Relaxed crystal structures

Ti2MoCr (Cmmm), relaxed in r2SCAN:
{"group": "Cmmm", "cell": {"a": 3.161, "b": 4.552, "c": 8.767}, "sites": [["Ti", "4k", 0, 0, 0.2433], ["Mo", "2b", 0.5, 0, 0], ["Cr", "2c", 0.5, 0, 0.5]]}

Ti2MoCr (F-43m), relaxed in r2SCAN:
{"group": "F-43m", "cell": {"a": 6.231}, "sites": [["Ti", "4a", 0, 0, 0], ["Ti", "4c", 0.25, 0.25, 0.25], ["Mo", "4b", 0.5, 0.5, 0.5], ["Cr", "4d", 0.75, 0.75, 0.75]]}

Ti2MoCr (Pmma), relaxed in r2SCAN:
{"group": "Pmma", "cell": {"a": 3.125, "b": 4.391, "c": 9.019}, "sites": [["Cr", "2e", 0.25, 0, 0.108], ["Ti", "2e", 0.25, 0, 0.6352], ["Ti", "2f", 0.25, 0.5, 0.8648], ["Mo", "2f", 0.25, 0.5, 0.3794]]}

Ti2MoCr (Pmma), relaxed in r2SCAN:
{"group": "Pmma", "cell": {"a": 3.147, "b": 4.455, "c": 89.591}, "sites": [["Cr", "2e", 0.25, 0, 0.0115], ["Cr", "2f", 0.25, 0.5, 0.9885], ["Cr", "2e", 0.25, 0, 0.9655], ["Cr", "2f", 0.25, 0.5, 0.0345], ["Cr", "2e", 0.25, 0, 0.0574], ["Cr", "2f", 0.25, 0.5, 0.9426], ["Cr", "2e", 0.25, 0, 0.9196], ["Cr", "2f", 0.25, 0.5, 0.0804], ["Cr", "2e", 0.25, 0, 0.1031], ["Cr", "2f", 0.25, 0.5, 0.8964], ["Ti", "2e", 0.25, 0, 0.8726], ["Ti", "2f", 0.25, 0.5, 0.1302], ["Ti", "2e", 0.25, 0, 0.1542], ["Mo", "2f", 0.25, 0.5, 0.8466], ["Ti", "2e", 0.25, 0, 0.8172], ["Ti", "2f", 0.25, 0.5, 0.1769], ["Mo", "2e", 0.25, 0, 0.2058], ["Ti", "2f", 0.25, 0.5, 0.7943], ["Ti", "2e", 0.25, 0, 0.7711], ["Ti", "2f", 0.25, 0.5, 0.2345], ["Ti", "2e", 0.25, 0, 0.2576], ["Mo", "2f", 0.25, 0.5, 0.7424], ["Ti", "2e", 0.25, 0, 0.7136], ["Ti", "2f", 0.25, 0.5, 0.2807], ["Mo", "2e", 0.25, 0, 0.3095], ["Ti", "2f", 0.25, 0.5, 0.6906], ["Ti", "2e", 0.25, 0, 0.6674], ["Ti", "2f", 0.25, 0.5, 0.3382], ["Ti", "2e", 0.25, 0, 0.3615], ["Mo", "2f", 0.25, 0.5, 0.6391], ["Mo", "2e", 0.25, 0, 0.6126], ["Ti", "2f", 0.25, 0.5, 0.3851], ["Mo", "2e", 0.25, 0, 0.4103], ["Ti", "2f", 0.25, 0.5, 0.5876], ["Ti", "2e", 0.25, 0, 0.5643], ["Mo", "2f", 0.25, 0.5, 0.4379], ["Ti", "2e", 0.25, 0, 0.463], ["Mo", "2f", 0.25, 0.5, 0.5391], ["Mo", "2e", 0.25, 0, 0.5115], ["Ti", "2f", 0.25, 0.5, 0.4864]]}

Ti2MoCr (P4/nmm), relaxed in r2SCAN:
{"group": "P4/nmm", "origin": 2, "cell": {"a": 3.161, "c": 12.627}, "sites": [["Cr", "2c", 0.25, 0.25, 0.0514], ["Ti", "2c", 0.25, 0.25, 0.8101], ["Mo", "2c", 0.25, 0.25, 0.3053], ["Ti", "2c", 0.25, 0.25, 0.5753]]}

Ti2MoCr (R-3m), relaxed in r2SCAN:
{"group": "R-3m", "cell": {"a": 4.403, "c": 22.384}, "sites": [["Mo", "6c", 0, 0, 0.0601], ["Cr", "6c", 0, 0, 0.1831], ["Ti", "6c", 0, 0, 0.3052], ["Ti", "6c", 0, 0, 0.4357]]}

Ti2MoCr (C2/m), relaxed in r2SCAN:
{"group": "C2/m", "cell": {"a": 13.277, "b": 4.404, "c": 9.002, "beta": 109.01}, "sites": [["Cr", "4i", 0.8103, 0, 0.0224], ["Cr", "4i", 0.0612, 0, 0.1384], ["Mo", "4i", 0.3127, 0, 0.2827], ["Mo", "4i", 0.567, 0, 0.4126], ["Ti", "4i", 0.8182, 0, 0.5493], ["Ti", "4i", 0.0623, 0, 0.6658], ["Ti", "4i", 0.3095, 0, 0.7784], ["Ti", "4i", 0.561, 0, 0.8916]]}

Ti2MoCr (Pmma), relaxed in r2SCAN:
{"group": "Pmma", "cell": {"a": 3.116, "b": 4.424, "c": 26.981}, "sites": [["Cr", "2e", 0.25, 0, 0.037], ["Cr", "2f", 0.25, 0.5, 0.1264], ["Cr", "2f", 0.25, 0.5, 0.8003], ["Mo", "2e", 0.25, 0, 0.369], ["Mo", "2e", 0.25, 0, 0.71], ["Mo", "2f", 0.25, 0.5, 0.4615], ["Ti", "2e", 0.25, 0, 0.2093], ["Ti", "2e", 0.25, 0, 0.8814], ["Ti", "2e", 0.25, 0, 0.5459], ["Ti", "2f", 0.25, 0.5, 0.9547], ["Ti", "2f", 0.25, 0.5, 0.2853], ["Ti", "2f", 0.25, 0.5, 0.6238]]}

Ti2MoCr (C2/m), relaxed in r2SCAN:
{"group": "C2/m", "cell": {"a": 9.611, "b": 4.366, "c": 6.271, "beta": 109.64}, "sites": [["Cr", "4i", 0.1124, 0, 0.1788], ["Mo", "4i", 0.1186, 0, 0.6815], ["Ti", "4i", 0.6365, 0, 0.4465], ["Ti", "4i", 0.633, 0, 0.9399]]}

Ti2MoCr (P21/m), relaxed in r2SCAN:
{"group": "P2_1/m", "cell": {"a": 5.247, "b": 4.403, "c": 5.485, "beta": 99.1}, "sites": [["Cr", "2e", 0.107, 0.25, 0.9322], ["Mo", "2e", 0.6387, 0.25, 0.6945], ["Ti", "2e", 0.1529, 0.25, 0.4402], ["Ti", "2e", 0.6179, 0.25, 0.1906]]}

Ti2MoCr (R-3m), relaxed in r2SCAN:
{"group": "R-3m", "cell": {"a": 4.433, "c": 220.871}, "sites": [["Ti", "6c", 0, 0, 0.6675], ["Ti", "6c", 0, 0, 0.0066], ["Mo", "6c", 0, 0, 0.3447], ["Ti", "6c", 0, 0, 0.6811], ["Ti", "6c", 0, 0, 0.0202], ["Mo", "6c", 0, 0, 0.3564], ["Ti", "6c", 0, 0, 0.6945], ["Mo", "6c", 0, 0, 0.0326], ["Ti", "6c", 0, 0, 0.369], ["Ti", "6c", 0, 0, 0.708], ["Mo", "6c", 0, 0, 0.0443], ["Ti", "6c", 0, 0, 0.3824], ["Mo", "6c", 0, 0, 0.7206], ["Ti", "6c", 0, 0, 0.0568], ["Ti", "6c", 0, 0, 0.3958], ["Mo", "6c", 0, 0, 0.7323], ["Ti", "6c", 0, 0, 0.0704], ["Ti", "6c", 0, 0, 0.4094], ["Ti", "6c", 0, 0, 0.7445], ["Ti", "6c", 0, 0, 0.0836], ["Mo", "6c", 0, 0, 0.4216], ["Ti", "6c", 0, 0, 0.7581], ["Ti", "6c", 0, 0, 0.0972], ["Mo", "6c", 0, 0, 0.4334], ["Ti", "6c", 0, 0, 0.7715], ["Mo", "6c", 0, 0, 0.1097], ["Ti", "6c", 0, 0, 0.4459], ["Ti", "6c", 0, 0, 0.7849], ["Mo", "6c", 0, 0, 0.1216], ["Ti", "6c", 0, 0, 0.4592], ["Cr", "6c", 0, 0, 0.7972], ["Cr", "6c", 0, 0, 0.1342], ["Cr", "6c", 0, 0, 0.4715], ["Cr", "6c", 0, 0, 0.8086], ["Cr", "6c", 0, 0, 0.1457], ["Cr", "6c", 0, 0, 0.4829], ["Cr", "6c", 0, 0, 0.82], ["Cr", "6c", 0, 0, 0.1571], ["Cr", "6c", 0, 0, 0.4943], ["Cr", "6c", 0, 0, 0.8314]]}

Ti2MoCr (C2/m), relaxed in r2SCAN:
{"group": "C2/m", "cell": {"a": 9.52, "b": 4.389, "c": 59.992, "beta": 92.12}, "sites": [["Ti", "4i", 0.8607, 0, 0.0079], ["Ti", "4i", 0.5712, 0, 0.0207], ["Mo", "4i", 0.3016, 0, 0.0322], ["Mo", "4i", 0.0485, 0, 0.0448], ["Ti", "4i", 0.7789, 0, 0.0563], ["Ti", "4i", 0.4894, 0, 0.0691], ["Ti", "4i", 0.2108, 0, 0.0849], ["Ti", "4i", 0.9213, 0, 0.0978], ["Mo", "4i", 0.6517, 0, 0.1092], ["Mo", "4i", 0.3986, 0, 0.1218], ["Ti", "4i", 0.129, 0, 0.1333], ["Ti", "4i", 0.8395, 0, 0.1461], ["Ti", "4i", 0.5609, 0, 0.1619], ["Ti", "4i", 0.2714, 0, 0.1748], ["Mo", "4i", 0.0017, 0, 0.1863], ["Mo", "4i", 0.7485, 0, 0.1988], ["Ti", "4i", 0.479, 0, 0.2103], ["Ti", "4i", 0.1895, 0, 0.2231], ["Ti", "4i", 0.9108, 0, 0.2389], ["Ti", "4i", 0.6217, 0, 0.2518], ["Mo", "4i", 0.3517, 0, 0.2632], ["Mo", "4i", 0.0988, 0, 0.2758], ["Ti", "4i", 0.8298, 0, 0.2873], ["Ti", "4i", 0.5401, 0, 0.3002], ["Ti", "4i", 0.2627, 0, 0.3159], ["Ti", "4i", 0.9728, 0, 0.3288], ["Mo", "4i", 0.7044, 0, 0.34], ["Mo", "4i", 0.4499, 0, 0.3524], ["Ti", "4i", 0.1808, 0, 0.365], ["Ti", "4i", 0.8898, 0, 0.3764], ["Cr", "4i", 0.6168, 0, 0.3908], ["Cr", "4i", 0.3452, 0, 0.4024], ["Cr", "4i", 0.0723, 0, 0.4134], ["Cr", "4i", 0.7944, 0, 0.4248], ["Cr", "4i", 0.5179, 0, 0.4366], ["Cr", "4i", 0.2422, 0, 0.4482], ["Cr", "4i", 0.9661, 0, 0.4596], ["Cr", "4i", 0.6901, 0, 0.4712], ["Cr", "4i", 0.4141, 0, 0.4827], ["Cr", "4i", 0.138, 0, 0.4942]]}
